Computed properties of RbGaCuAs2 (P-4m2)

RbGaCuAs2 was modelled from RbScCuN2 (P-4m2; itself a randomly generated crystal) by replacing Sc by Ga, then replacing N by As.

LDA: plane-wave DFT (Quantum ESPRESSO), gave the structure
PET-MAD-S 1.6: machine-learned potential, relaxed for itself

Computing times, on virtual CPUs of a shared server
Method | k-points | One run
LDA (Quantum ESPRESSO) | 9×9×5 | 2 min on 4 CPUs
r2SCAN+SOC (VASP) | 9×9×5 | not given
PET-MAD-S 1.6 | n/a | 2.9 s on 1 CPU
One run is the wall time to compute the 5-atom cell from scratch, at fixed geometry with those k-points, plus any analysis of its bands, orbitals and charges, which differs between methods.

The cell's proportions changed by 29% as it relaxed. A machine-learned potential finds that this structure, once disturbed, distorts and gains at least 97 meV per atom. The density of states is a broadened average over interpolated bands, and can be 20% or more from the value at the Fermi level itself. The orbitals' densities at the program's own Fermi level add up to more than the LDA density of states. Two such values in three are over 10% too low, and some by half.

data_RbGaCuAs2
_symmetry_space_group_name_H-M 'P-4m2'
_symmetry_Int_Tables_number 115
_cell_length_a 3.856
_cell_length_b 3.856
_cell_length_c 8.378
_cell_angle_alpha 90
_cell_angle_beta 90
_cell_angle_gamma 90
loop_
_atom_site_label
_atom_site_fract_x
_atom_site_fract_y
_atom_site_fract_z
As1 0 0.5 0.1841
Ga1 0.5 0.5 0
Cu1 0 0 0
Rb1 0 0 0.5

At 0 K, PET-MAD-S 1.6 finds it unstable against strain.

Property | Method and value
Formation energy (eV/atom) | LDA gives −0.186, PET-MAD-S 1.6 gives −0.269
Volume per atom (Å³) | LDA gives 24.92, PET-MAD-S 1.6 gives 26.48
Density of states at E_F (states/eV per atom) | LDA gives 0.20

It has no band gap in LDA.